Relaxed structures from a DFT study of SiHCl3 adsorbed on Si-terminated NbSi2(10-12)

They can include metastable forms and reference structures, such as a clean host or a free molecule. Learned potentials proposed many of the starting structures, and made any amorphous part.

A slab (Cl3HNb27Si61), relaxed in rev-vdW-DF2 with the first 45 atoms held:
92
Lattice="14.3393 0 0 -4.658 10.7008 0 0 0 25" pbc="T T F"
Si 10.837 1.617 6
Si 6.56 2.243 6.037
Si -0.275 5.184 6
Si 9.787 5.81 6.037
Si 2.952 8.751 6
Si -1.325 9.377 6.037
Si 13.782 0.504 6.487
Si 2.67 4.071 6.487
Si 5.897 7.638 6.487
Nb 8.364 0.541 6.881
Si 4.105 1.081 6.863
Nb 11.592 4.108 6.881
Si 7.332 4.648 6.863
Nb 0.479 7.674 6.881
Si 10.559 8.215 6.863
Nb 0.284 2.986 7.313
Nb 3.511 6.553 7.313
Nb 6.738 10.12 7.313
Nb 1.702 0.082 7.744
Nb 4.929 3.648 7.744
Nb 8.156 7.215 7.744
Si 9.119 3.031 7.763
Si -1.993 6.598 7.763
Si 1.234 10.165 7.763
Si 12.238 1.901 8.138
Si 1.126 5.468 8.138
Si 4.353 9.035 8.138
Si 6.803 2.023 8.588
Si 2.526 2.649 8.626
Si 10.03 5.59 8.588
Si 5.753 6.216 8.626
Si -1.082 9.157 8.588
Si 8.981 9.783 8.626
Si 9.748 0.911 9.076
Si -1.364 4.478 9.076
Si 1.863 8.045 9.076
Nb 4.331 0.947 9.47
Si 0.071 1.487 9.451
Nb 7.558 4.514 9.47
Si 3.298 5.054 9.451
Nb 10.785 8.081 9.47
Si 6.525 8.621 9.451
Nb 10.589 3.393 9.901
Nb -0.523 6.96 9.901
Nb 2.704 10.526 9.901
Nb 12.006 0.492 10.301
Si 5.082 3.433 10.318
Nb 0.892 4.061 10.31
Si 8.316 6.998 10.324
Nb 4.124 7.638 10.327
Si -2.81 10.554 10.321
Si 8.225 2.309 10.729
Si 11.445 5.87 10.713
Si 0.325 9.429 10.706
Si 4.97 10.229 11.14
Si 2.727 2.434 11.237
Si 12.836 3.061 11.17
Si 5.955 6 11.245
Si 1.724 6.629 11.191
Si 9.181 9.567 11.264
Si 5.721 1.343 11.691
Si 8.94 4.909 11.685
Si -2.18 8.462 11.718
Nb 0.311 1.38 12.042
Nb 3.533 4.938 12.038
Nb 6.759 8.514 12.041
Si 10.457 1.903 12.193
Si -0.655 5.457 12.211
Si 2.558 9.01 12.194
Nb 3.346 0.222 12.407
Nb 6.581 3.784 12.4
Nb 9.814 7.339 12.412
Si 12.275 0.237 12.928
Nb 11.18 4.442 12.866
Nb 0.081 7.992 12.865
Nb 7.985 0.892 12.953
Si 1.158 3.771 12.95
Si 4.382 7.269 12.971
Si 4.175 2.637 13.208
Si 7.426 6.203 13.209
Si -3.684 9.763 13.221
Si 4.842 9.587 13.463
Si 0.944 10.367 13.519
Si 12.85 2.641 13.57
Si 8.897 3.345 13.614
Si 1.647 6.11 13.588
Si -2.202 6.851 13.603
H 6.684 0.543 14.399
Si 8.764 0.898 15.508
Cl 10.751 1.228 16.098
Cl 3.694 9.711 16.404
Cl 7.678 2.207 16.736

A slab (Cl3HNb27Si61), relaxed in rev-vdW-DF2 with the first 45 atoms held:
92
Lattice="14.3393 0 0 -4.658 10.7008 0 0 0 25" pbc="T T F"
Si 10.837 1.617 6
Si 6.56 2.243 6.037
Si -0.275 5.184 6
Si 9.787 5.81 6.037
Si 2.952 8.751 6
Si -1.325 9.377 6.037
Si 13.782 0.504 6.487
Si 2.67 4.071 6.487
Si 5.897 7.638 6.487
Nb 8.364 0.541 6.881
Si 4.105 1.081 6.863
Nb 11.592 4.108 6.881
Si 7.332 4.648 6.863
Nb 0.479 7.674 6.881
Si 10.559 8.215 6.863
Nb 0.284 2.986 7.313
Nb 3.511 6.553 7.313
Nb 6.738 10.12 7.313
Nb 1.702 0.082 7.744
Nb 4.929 3.648 7.744
Nb 8.156 7.215 7.744
Si 9.119 3.031 7.763
Si -1.993 6.598 7.763
Si 1.234 10.165 7.763
Si 12.238 1.901 8.138
Si 1.126 5.468 8.138
Si 4.353 9.035 8.138
Si 6.803 2.023 8.588
Si 2.526 2.649 8.626
Si 10.03 5.59 8.588
Si 5.753 6.216 8.626
Si -1.082 9.157 8.588
Si 8.981 9.783 8.626
Si 9.748 0.911 9.076
Si -1.364 4.478 9.076
Si 1.863 8.045 9.076
Nb 4.331 0.947 9.47
Si 0.071 1.487 9.451
Nb 7.558 4.514 9.47
Si 3.298 5.054 9.451
Nb 10.785 8.081 9.47
Si 6.525 8.621 9.451
Nb 10.589 3.393 9.901
Nb -0.523 6.96 9.901
Nb 2.704 10.526 9.901
Nb 12.004 0.494 10.31
Si 5.088 3.431 10.324
Nb 0.897 4.071 10.327
Si 8.302 6.987 10.321
Nb 4.121 7.626 10.301
Si -2.803 10.567 10.318
Si 8.218 2.303 10.713
Si 11.437 5.862 10.706
Si 0.34 9.443 10.729
Si 1.743 6.662 11.14
Si 2.728 2.433 11.245
Si 12.837 3.062 11.191
Si 9.181 9.568 11.237
Si 4.951 10.194 11.17
Si 5.954 6 11.264
Si 5.713 1.342 11.685
Si 8.932 4.895 11.718
Si -2.165 8.477 11.69
Nb 0.306 1.371 12.038
Nb 3.531 4.947 12.041
Nb 6.765 8.513 12.042
Si 10.457 1.89 12.211
Si -0.669 5.442 12.194
Si 2.571 9.037 12.194
Nb 3.354 0.217 12.4
Nb 6.587 3.772 12.412
Nb 9.801 7.356 12.407
Nb 7.953 0.875 12.866
Nb 11.194 4.425 12.865
Si 4.39 7.371 12.928
Si 12.27 0.204 12.95
Si 1.154 3.703 12.971
Nb 0.1 8.026 12.952
Si 4.199 2.636 13.209
Si 7.428 6.196 13.221
Si -3.71 9.771 13.208
Si 1.614 6.02 13.463
Si -2.284 6.8 13.518
Si 12.76 2.543 13.588
Si 8.91 3.285 13.603
Si 4.965 9.775 13.57
Si 1.012 10.479 13.614
H -1.202 7.678 14.398
Si 0.874 8.027 15.508
Cl 2.86 8.358 16.101
Cl 0.466 6.135 16.397
Cl -0.214 9.33 16.739

A slab (Cl3HNb27Si61), relaxed in rev-vdW-DF2 with the first 45 atoms held:
92
Lattice="14.3393 0 0 -4.658 10.7008 0 0 0 25" pbc="T T F"
Si 10.837 1.617 6
Si 6.56 2.243 6.037
Si -0.275 5.184 6
Si 9.787 5.81 6.037
Si 2.952 8.751 6
Si -1.325 9.377 6.037
Si 13.782 0.504 6.487
Si 2.67 4.071 6.487
Si 5.897 7.638 6.487
Nb 8.364 0.541 6.881
Si 4.105 1.081 6.863
Nb 11.592 4.108 6.881
Si 7.332 4.648 6.863
Nb 0.479 7.674 6.881
Si 10.559 8.215 6.863
Nb 0.284 2.986 7.313
Nb 3.511 6.553 7.313
Nb 6.738 10.12 7.313
Nb 1.702 0.082 7.744
Nb 4.929 3.648 7.744
Nb 8.156 7.215 7.744
Si 9.119 3.031 7.763
Si -1.993 6.598 7.763
Si 1.234 10.165 7.763
Si 12.238 1.901 8.138
Si 1.126 5.468 8.138
Si 4.353 9.035 8.138
Si 6.803 2.023 8.588
Si 2.526 2.649 8.626
Si 10.03 5.59 8.588
Si 5.753 6.216 8.626
Si -1.082 9.157 8.588
Si 8.981 9.783 8.626
Si 9.748 0.911 9.076
Si -1.364 4.478 9.076
Si 1.863 8.045 9.076
Nb 4.331 0.947 9.47
Si 0.071 1.487 9.451
Nb 7.558 4.514 9.47
Si 3.298 5.054 9.451
Nb 10.785 8.081 9.47
Si 6.525 8.621 9.451
Nb 10.589 3.393 9.901
Nb -0.523 6.96 9.901
Nb 2.704 10.526 9.901
Nb 12.006 0.493 10.31
Si 5.085 3.424 10.323
Nb 0.894 4.061 10.307
Si 8.312 6.992 10.323
Nb 4.121 7.628 10.31
Si -2.8 10.558 10.323
Si 8.221 2.304 10.712
Si 11.448 5.871 10.712
Si 0.335 9.437 10.712
Si 12.835 3.069 11.18
Si 1.723 6.634 11.177
Si 4.95 10.204 11.183
Si 2.725 2.432 11.258
Si 5.953 5.998 11.256
Si 9.18 9.565 11.258
Si 5.708 1.325 11.709
Si 8.935 4.893 11.71
Si -2.178 8.46 11.711
Nb 0.31 1.384 12.033
Nb 3.537 4.951 12.034
Nb 6.764 8.518 12.036
Si 10.463 1.902 12.216
Si -0.651 5.468 12.218
Si 2.576 9.037 12.216
Nb 3.357 0.203 12.409
Nb 6.584 3.771 12.41
Nb 9.811 7.338 12.41
Si 12.268 0.229 12.947
Nb 7.966 0.887 12.867
Si 1.151 3.801 12.94
Nb 11.194 4.454 12.866
Si 4.381 7.361 12.947
Nb 0.082 8.022 12.866
Si 4.206 2.636 13.208
Si 7.429 6.204 13.209
Si -3.681 9.773 13.21
Si 12.821 2.609 13.575
Si 8.92 3.297 13.607
Si 1.715 6.184 13.572
Si -2.193 6.866 13.608
Si 4.927 9.736 13.578
Si 1.033 10.432 13.608
Cl 1.34 1.79 16.426
Cl 3.174 4.572 16.607
Cl -0.159 4.764 16.678
Si 1.461 3.656 17.255
H 1.489 3.548 18.725

A slab (Cl3HNb27Si61), relaxed in rev-vdW-DF2 with the first 45 atoms held:
92
Lattice="14.3393 0 0 -4.658 10.7008 0 0 0 25" pbc="T T F"
Si 10.837 1.617 6
Si 6.56 2.243 6.037
Si -0.275 5.184 6
Si 9.787 5.81 6.037
Si 2.952 8.751 6
Si -1.325 9.377 6.037
Si 13.782 0.504 6.487
Si 2.67 4.071 6.487
Si 5.897 7.638 6.487
Nb 8.364 0.541 6.881
Si 4.105 1.081 6.863
Nb 11.592 4.108 6.881
Si 7.332 4.648 6.863
Nb 0.479 7.674 6.881
Si 10.559 8.215 6.863
Nb 0.284 2.986 7.313
Nb 3.511 6.553 7.313
Nb 6.738 10.12 7.313
Nb 1.702 0.082 7.744
Nb 4.929 3.648 7.744
Nb 8.156 7.215 7.744
Si 9.119 3.031 7.763
Si -1.993 6.598 7.763
Si 1.234 10.165 7.763
Si 12.238 1.901 8.138
Si 1.126 5.468 8.138
Si 4.353 9.035 8.138
Si 6.803 2.023 8.588
Si 2.526 2.649 8.626
Si 10.03 5.59 8.588
Si 5.753 6.216 8.626
Si -1.082 9.157 8.588
Si 8.981 9.783 8.626
Si 9.748 0.911 9.076
Si -1.364 4.478 9.076
Si 1.863 8.045 9.076
Nb 4.331 0.947 9.47
Si 0.071 1.487 9.451
Nb 7.558 4.514 9.47
Si 3.298 5.054 9.451
Nb 10.785 8.081 9.47
Si 6.525 8.621 9.451
Nb 10.589 3.393 9.901
Nb -0.523 6.96 9.901
Nb 2.704 10.526 9.901
Nb 12.007 0.494 10.309
Si 5.083 3.421 10.323
Nb 0.894 4.059 10.31
Si 8.319 6.993 10.334
Nb 4.118 7.629 10.307
Si -2.803 10.556 10.324
Si 8.221 2.304 10.712
Si 11.442 5.874 10.719
Si 0.336 9.438 10.71
Si 12.833 3.07 11.185
Si 5.941 5.984 11.218
Si 1.725 6.636 11.179
Si 4.948 10.206 11.184
Si 2.726 2.429 11.257
Si 9.177 9.556 11.259
Si 5.71 1.323 11.708
Si 8.93 4.897 11.725
Si -2.181 8.454 11.714
Nb 0.307 1.385 12.034
Nb 3.536 4.949 12.034
Nb 6.754 8.514 12.03
Si 10.459 1.9 12.211
Si -0.641 5.456 12.204
Si 2.58 9.033 12.214
Nb 3.36 0.202 12.409
Nb 6.582 3.767 12.408
Nb 9.807 7.34 12.455
Si 12.255 0.213 12.947
Nb 7.966 0.886 12.868
Si 1.16 3.791 12.948
Nb 11.193 4.447 12.868
Si 4.389 7.357 12.944
Nb 0.084 8.019 12.862
Si 4.206 2.636 13.207
Si 7.342 6.203 13.184
Si -3.669 9.801 13.193
Si 12.791 2.572 13.58
Si 8.924 3.29 13.609
Si 1.705 6.17 13.573
Si -2.156 6.838 13.59
Si 4.921 9.731 13.58
Si 1.038 10.428 13.604
H 9.451 7.264 14.761
Si 9.237 7.596 16.205
Cl 8.114 9.296 16.362
Cl 8.249 6.029 17.061
Cl -3.283 7.871 17.083
